Relaxed structures: Pm-3m ScPt(110) on P31c Si3N4(10-10)

3 cells of ScPt(110) on 1 of Si3N4(10-10), with [1-11] along [0001]; the film is strained by −1.2% and −3.7% in the plane and +2.7% along its normal. The learned potential PET-MAD placed the film on the substrate, for up to three pairs of terminations. DFT then relaxed up to 6 Å on each side of the interface, with the rest of the substrate held and the rest of the film rigid, and the same atoms of each slab alone.

The interface (48 N, 15 Pt, 15 Sc and 36 Si atoms), relaxed in r2SCAN+rVV10:
114
Lattice="5.6136 0 0 0 7.7442 0 0 0 44.8" pbc="T T F"
Si 5.57 0.753 7.088
N 1.598 1.053 7.23
N 2.188 3.832 7.365
N 4.275 1.631 7.561
N 0.08 6.882 7.58
Si 2.639 2.337 7.712
N 2.951 6.314 7.937
Si 1.681 7.311 8.191
Si 2.659 4.718 8.68
Si 4.455 6.425 8.699
Si 4.406 1.581 9.379
N 4.346 4.861 9.376
N 2.893 2.305 9.529
N 0.167 2.429 9.867
N 1.585 7.73 9.86
N 4.462 7.704 9.874
N 1.467 4.974 9.994
Si 5.582 4.106 10.305
Si 1.6 1.611 10.391
Si 1.617 6.413 10.944
Si 4.442 7.4 11.546
N 3.018 6.502 11.942
N 5.298 3.872 12.037
N 0.223 6.506 11.965
N 1.53 1.687 12.113
N 4.337 1.158 12.418
Si 5.612 2.301 12.688
Si 5.612 5.221 13.072
Si 2.806 1.349 13.238
Si 2.806 6.173 13.622
N 1.53 5.03 13.893
N 4.337 5.559 14.198
N 2.491 0 14.273
N 3.025 2.628 14.396
N 0.218 2.664 14.375
Si 1.64 3.558 14.809
Si 4.447 2.557 15.387
Si 4.447 5.501 15.93
Si 2.806 0.222 15.959
N 4.337 1.028 16.203
N 1.644 3.872 16.509
N 4.45 3.872 16.509
N 0.218 6.324 16.529
N 3.025 6.324 16.488
N 1.53 1.028 16.814
Si 5.612 0.222 17.058
Si 1.64 5.501 17.087
Si 1.64 2.557 17.63
Si 4.447 3.558 18.208
N 0.218 2.628 18.621
N 3.025 2.664 18.642
N 5.298 0 18.744
N 1.53 5.559 18.819
N 4.337 5.03 19.125
Si 5.612 6.173 19.395
Si 5.612 1.349 19.779
Si 2.806 5.221 19.945
Si 2.806 2.301 20.329
N 1.53 1.158 20.599
N 4.333 1.681 20.898
N 2.504 3.876 20.996
N 0.223 6.521 21.08
N 3.036 6.499 21.101
Si 1.644 7.422 21.502
Si 4.455 6.439 22.102
Si 4.462 1.643 22.627
Si 2.817 4.104 22.689
N 4.339 4.931 22.965
N 4.478 0.02 23.217
N 0.239 2.487 23.175
N 3.043 2.455 23.204
N 1.637 7.737 23.183
N 1.56 4.893 23.598
Si 1.628 1.627 23.728
Si 5.613 4.095 23.82
Si 1.624 6.452 24.368
Si 4.511 7.383 24.909
N 0.241 6.493 25.367
N 2.939 6.839 25.412
N 1.526 1.618 25.475
N 5.237 3.772 25.464
N 4.4 1.023 26.026
Si 0.043 2.289 26.186
Si 2.638 0.588 26.335
Sc 0.067 5.108 26.923
Sc 4.903 0.339 28.206
Sc 2.969 3.12 28.201
Pt 3.414 5.785 28.349
Pt 0.226 2.87 28.479
Pt 1.998 0.474 28.558
Sc 4.894 4.623 30.385
Pt 1.964 4.474 30.489
Pt 4.06 1.907 30.607
Pt 0.329 7.138 30.748
Sc 3.108 7.052 30.713
Sc 1.265 1.958 30.762
Pt 2.288 0.729 32.988
Sc 5.094 0.729 32.988
Pt 0.416 3.31 32.988
Sc 3.223 3.31 32.988
Sc 1.352 5.892 32.988
Pt 4.159 5.892 32.988
Sc 1.353 2.021 35.324
Sc 5.095 4.603 35.324
Sc 3.224 7.184 35.324
Pt 4.16 2.021 35.388
Pt 2.289 4.603 35.388
Pt 0.417 7.184 35.388
Pt 2.286 0.729 37.472
Pt 0.415 3.311 37.472
Pt 4.157 5.892 37.472
Sc 5.093 0.726 37.762
Sc 3.221 3.308 37.762
Sc 1.35 5.889 37.762

The strained slab of Pm-3m ScPt(110) alone (15 Pt and 15 Sc atoms), relaxed in r2SCAN+rVV10:
30
Lattice="5.6136 0 0 0 7.7442 0 0 0 23.04" pbc="T T F"
Sc 5.093 0.68 6.745
Sc 3.221 3.261 6.745
Sc 1.35 5.843 6.745
Pt 2.286 0.68 7.007
Pt 0.414 3.262 7.007
Pt 4.156 5.843 7.007
Pt 4.157 1.972 9.138
Pt 2.287 4.552 9.139
Pt 0.415 7.134 9.138
Sc 1.353 1.972 9.171
Sc 5.095 4.554 9.171
Sc 3.224 7.135 9.171
Pt 2.296 0.687 11.523
Sc 5.103 0.687 11.523
Pt 0.425 3.268 11.523
Sc 3.232 3.268 11.523
Sc 1.361 5.85 11.523
Pt 4.167 5.85 11.523
Sc 1.361 1.979 13.859
Pt 4.168 1.979 13.923
Pt 2.297 4.561 13.923
Sc 5.104 4.561 13.859
Pt 0.426 7.142 13.923
Sc 3.232 7.142 13.859
Pt 2.295 0.687 16.007
Pt 0.423 3.269 16.007
Pt 4.166 5.85 16.007
Sc 5.101 0.685 16.297
Sc 3.23 3.266 16.297
Sc 1.359 5.847 16.297

The interface (48 N, 15 Pt, 15 Sc and 36 Si atoms), relaxed in r2SCAN+rVV10:
114
Lattice="5.6136 0 0 0 7.7442 0 0 0 44.8" pbc="T T F"
N 0.843 6.242 6.77
N 1.518 1.291 6.954
N 2.784 3.973 7.351
Si 0.678 0.008 7.461
Si 1.839 5.329 7.653
Si 1.753 2.566 7.963
Si 4.159 3.574 8.62
N 0.137 2.799 8.858
N 5.445 0 9.004
N 3.015 2.407 9.16
N 1.544 5.553 9.327
N 4.273 5.07 9.525
Si 5.596 6.179 9.781
Si 5.58 1.431 10.049
Si 2.796 5.232 10.444
Si 2.785 2.238 10.81
N 1.443 1.181 11.022
N 4.348 1.651 11.31
N 2.494 3.848 11.414
N 0.181 6.541 11.468
N 2.994 6.516 11.563
Si 1.587 7.454 11.925
Si 4.447 6.429 12.51
Si 4.447 1.629 13.053
Si 2.806 4.094 13.082
N 4.337 4.9 13.326
N 1.644 0 13.632
N 4.45 0 13.632
N 3.025 2.452 13.611
N 0.218 2.452 13.653
N 1.53 4.9 13.937
Si 1.64 1.629 14.21
Si 5.612 4.094 14.181
Si 1.64 6.429 14.753
Si 4.447 7.431 15.331
N 0.218 6.5 15.744
N 3.025 6.536 15.765
N 1.53 1.687 15.943
N 5.298 3.872 15.867
N 4.337 1.158 16.248
Si 5.612 2.301 16.518
Si 5.612 5.221 16.902
Si 2.806 1.349 17.068
Si 2.806 6.173 17.452
N 1.53 5.03 17.722
N 4.337 5.559 18.027
N 2.491 0 18.103
N 3.025 2.628 18.225
N 0.218 2.664 18.204
Si 1.64 3.558 18.639
Si 4.447 2.557 19.217
Si 2.806 0.222 19.789
Si 4.447 5.501 19.76
N 4.337 1.028 20.033
N 1.644 3.872 20.338
N 4.45 3.872 20.338
N 3.025 6.324 20.317
N 0.218 6.324 20.359
N 1.53 1.028 20.643
Si 5.612 0.222 20.888
Si 1.64 5.501 20.916
Si 1.641 2.559 21.466
Si 4.44 3.567 22.047
N 0.215 2.636 22.452
N 3.022 2.67 22.497
N 5.285 0.012 22.557
N 1.484 5.504 22.646
N 4.287 5.034 22.971
Si 5.581 6.177 23.192
Si 0.028 1.346 23.6
Si 2.735 5.184 23.804
Si 2.83 2.281 24.184
N 1.556 1.153 24.406
N 4.391 1.699 24.767
N 0.16 6.592 24.847
N 2.51 3.824 24.904
N 2.907 6.512 24.895
Si 1.548 7.465 25.433
Si 4.364 6.386 25.779
Si 4.669 1.5 26.474
Si 3.018 4.049 26.569
N 4.485 4.904 26.594
N 4.274 7.572 27.005
N 3.355 2.424 27.273
Pt 0.813 0.303 27.686
Pt 2.044 5.47 28.325
Sc 5.042 5.703 28.408
Sc 1.342 2.842 28.464
Sc 3.175 0.495 28.588
Pt 4.368 3.168 29.019
Sc 1.183 6.951 30.763
Sc 3.016 4.395 30.88
Sc 5.011 1.704 30.984
Pt 2.152 1.751 31.026
Pt 0.276 4.373 31.008
Pt 3.99 6.92 30.997
Pt 0.249 0.452 33.279
Sc 3.056 0.452 33.279
Sc 1.184 3.034 33.279
Pt 3.991 3.034 33.279
Pt 2.12 5.615 33.279
Sc 4.927 5.615 33.279
Sc 4.927 1.745 35.615
Sc 3.056 4.326 35.615
Sc 1.185 6.907 35.615
Pt 2.121 1.745 35.68
Pt 0.25 4.326 35.68
Pt 3.992 6.907 35.68
Pt 0.247 0.453 37.764
Pt 3.99 3.034 37.764
Pt 2.118 5.615 37.764
Sc 3.054 0.45 38.053
Sc 1.183 3.031 38.053
Sc 4.925 5.613 38.053
